Relaxed point defects in MnCo3Si6 (Immm)

Each is one defect in a periodic cell, named by the atoms that it adds and removes. Nearby atoms may have rearranged, and its site needn't be the most stable one. Unless it was free, the lattice is the bulk crystal's, which may come from another functional.

One Mn vacancy (Co24Mn7Si48), relaxed in r2SCAN:
79
Lattice="7.6326 0 -5.3136 -15.2653 0 0 0 11.4464 0" pbc="T T T"
Si -7.633 1.911 -3.991
Si -5.737 3.745 -4.028
Si -1.905 3.746 -4.031
Si 1.905 3.746 -4.031
Si 5.737 3.745 -4.028
Si -7.633 5.723 -4.042
Si -3.817 5.723 -4.045
Si 0 5.723 -4.031
Si 3.817 5.723 -4.045
Si -5.737 7.702 -4.028
Si -1.905 7.701 -4.031
Si 1.905 7.701 -4.031
Si 5.737 7.702 -4.028
Si -7.633 9.535 -3.991
Si -9.469 0 -3.944
Si -5.796 0 -3.944
Si -1.923 0 -3.929
Si 1.923 0 -3.929
Si -3.81 1.968 -3.933
Si 0 1.97 -3.936
Si 3.81 1.968 -3.933
Si -3.81 9.478 -3.933
Si 0 9.476 -3.936
Si 3.81 9.478 -3.933
Co -3.816 0 -2.657
Co 0 0 -2.675
Co 3.816 0 -2.657
Co -7.633 3.84 -2.671
Co -3.816 3.86 -2.657
Co 3.816 3.86 -2.657
Mn -9.541 5.723 -2.652
Mn -5.724 5.723 -2.652
Mn -1.909 5.723 -2.661
Mn 1.909 5.723 -2.661
Co -7.633 7.607 -2.671
Co -3.816 7.586 -2.657
Co 3.816 7.586 -2.657
Co -7.633 0 -2.639
Co 0 3.84 -2.643
Co 0 7.607 -2.643
Si -9.556 0 -1.384
Si -5.71 0 -1.384
Si -1.837 0 -1.37
Si 1.837 0 -1.37
Si -11.443 1.968 -1.381
Si -7.633 1.97 -1.378
Si -3.823 1.968 -1.381
Si -11.443 9.478 -1.381
Si -7.633 9.476 -1.378
Si -3.823 9.478 -1.381
Si 0 1.911 -1.322
Si -13.37 3.745 -1.285
Si -9.537 3.746 -1.282
Si -5.728 3.746 -1.282
Si -1.895 3.745 -1.285
Si -11.449 5.723 -1.269
Si -7.633 5.723 -1.282
Si -3.816 5.723 -1.269
Si 0 5.723 -1.272
Si -13.37 7.702 -1.285
Si -9.537 7.701 -1.282
Si -5.728 7.701 -1.282
Si -1.895 7.702 -1.285
Si 0 9.535 -1.322
Mn -11.497 0 0
Mn -7.633 0 0
Mn -3.769 0 0
Co -13.342 1.865 0
Co -9.545 1.859 0
Co -5.72 1.859 0
Co -1.923 1.865 0
Co -13.36 5.723 0
Co -9.534 5.723 0
Co -5.731 5.723 0
Co -1.906 5.723 0
Co -13.342 9.582 0
Co -9.545 9.587 0
Co -5.72 9.587 0
Co -1.923 9.582 0
